Relaxed structures from a DFT study of the aqueous cleavage of the Al-N bond of Al(OH)2(H2O)-NHAl(OH)2(H2O) (a cluster model of AlN) by NH2OH (by its O); 3 further explicit waters

They can include metastable forms and fragments. Learned potentials proposed many of the starting structures.

The reactants' complex (2 Al, 18 H, 2 N and 10 O atoms, singlet), relaxed in B3LYP-D4 in a continuum of water:
32
pbc="F F F"
O 2.307 0.517 0.67
Al 1.472 0.137 -0.837
O 0.642 1.516 -1.567
O 2.49 -0.616 -2.058
N 0.061 -1.035 -0.284
Al -1.632 -0.258 0.17
O -2.275 -0.912 1.671
O -1.303 1.454 0.482
O -2.63 -0.577 -1.243
O -0.092 2.121 2.634
N 0.87 1.13 2.878
O -1.192 0.463 -3.347
O -0.516 -1.137 3.659
O 0.656 -1.572 -3.944
H 3.126 1.029 0.624
H 1.173 2.252 -1.9
H 1.453 0.923 2.006
H 3.118 -1.292 -1.769
H 0.4 -1.572 0.523
H -2.866 -1.675 1.612
H -0.724 1.822 -0.217
H -3.55 -0.278 -1.226
H -0.531 0.935 -2.786
H -0.587 1.834 1.778
H 0.408 0.242 3.217
H 1.491 1.484 3.614
H -1.801 0.07 -2.675
H -0.086 -1.737 -1.018
H -0.003 -1.948 3.52
H -1.194 -1.125 2.925
H -0.048 -0.899 -3.793
H 1.365 -1.298 -3.318

The products' complex (2 Al, 18 H, 2 N and 10 O atoms, singlet), relaxed in B3LYP-D4 in a continuum of water:
32
pbc="F F F"
O 1.214 0.146 0.875
Al -0.21 -0.263 1.815
O -0.818 1.227 2.514
O -0.012 -1.613 2.922
N -1.526 -0.922 0.561
Al 0.229 0.919 -2.331
O 0.214 1.211 -4.05
O 1.05 -0.567 -1.825
O -1.4 0.921 -1.654
O 1.1 2.343 -1.62
N 1.105 2.615 -0.25
O 0.016 -2.99 -0.984
O 1.129 -3.641 1.505
O -1.665 2.786 0.382
H 1.289 -0.28 -0.007
H -1.445 1.164 3.248
H 0.451 -1.461 3.757
H 1.273 1.726 0.31
H -2.451 -1.07 0.975
H 0.947 0.878 -4.584
H 1.926 -0.723 -2.206
H -2.143 0.783 -2.256
H -1.63 -0.252 -0.226
H 0.489 -3.216 -0.152
H 1.835 3.311 -0.053
H 0.172 2.984 0.043
H 0.415 -2.143 -1.296
H -1.23 -1.811 0.127
H 0.756 -2.916 2.073
H 2.09 -3.523 1.549
H -1.464 2.252 1.189
H -1.705 2.124 -0.349

An intermediate (2 Al, 18 H, 2 N and 10 O atoms, singlet), relaxed in B3LYP-D4 in a continuum of water:
32
pbc="F F F"
O -1.409 -2.534 0.447
Al -1.545 -0.808 0.125
O -1.133 -0.287 -1.506
O -3.139 -0.099 0.402
N -0.291 -0.015 1.334
Al 1.403 0.726 0.72
O 2.378 1.573 1.932
O 2.098 0.364 -0.898
O 2.219 -0.998 1.362
O 0.555 2.342 0.157
N -0.395 2.341 -0.869
O -2.924 2.607 0.35
O 1.263 -1.712 -2.268
O 1.228 -3.089 0.118
H -1.97 -3.14 -0.056
H -0.406 -0.775 -1.936
H -3.617 -0.367 1.199
H -0.55 1.383 -1.283
H -0.11 -0.69 2.084
H 2.298 2.535 1.932
H 2.076 1.11 -1.513
H 3.185 -1.031 1.289
H 1.874 -1.836 0.908
H -2.834 2.904 1.268
H -0.111 2.989 -1.616
H -1.324 2.636 -0.485
H -3.053 1.622 0.41
H -0.779 0.76 1.796
H 1.772 -1.832 -3.082
H 1.664 -0.918 -1.796
H 0.254 -2.988 0.285
H 1.324 -2.772 -0.81

A reactant or product on its own (9 H, 1 N and 4 O atoms, singlet), relaxed in B3LYP-D4 in a continuum of water:
14
pbc="F F F"
N -1.966 -0.237 0.064
O -1.612 -0.474 1.425
O -0.052 0.343 -1.856
O 1.042 -0.055 1.788
O 2.329 -0.048 -0.622
H -2.45 -1.085 -0.249
H -2.682 0.498 0.083
H -0.637 -0.298 1.487
H -0.174 1.276 -2.09
H -0.728 0.164 -1.136
H 1.567 -0.055 0.947
H 1.204 0.815 2.185
H 2.663 -0.922 -0.877
H 1.496 0.078 -1.149

A reactant or product on its own (1 Al, 6 H, 1 N and 4 O atoms, singlet), relaxed in B3LYP-D4 in a continuum of water:
12
pbc="F F F"
N 1.474 -0.162 1.051
O 0.662 0.867 0.592
Al -0.725 0.361 -0.5
O -2.278 0.47 0.295
O -0.136 -1.264 -0.836
O -0.815 1.5 -1.819
H 2.466 0.067 0.886
H 1.342 -0.311 2.064
H -2.439 -0.117 1.045
H -0.76 -1.991 -0.96
H -0.025 1.622 -2.363
H 1.236 -1.042 0.544
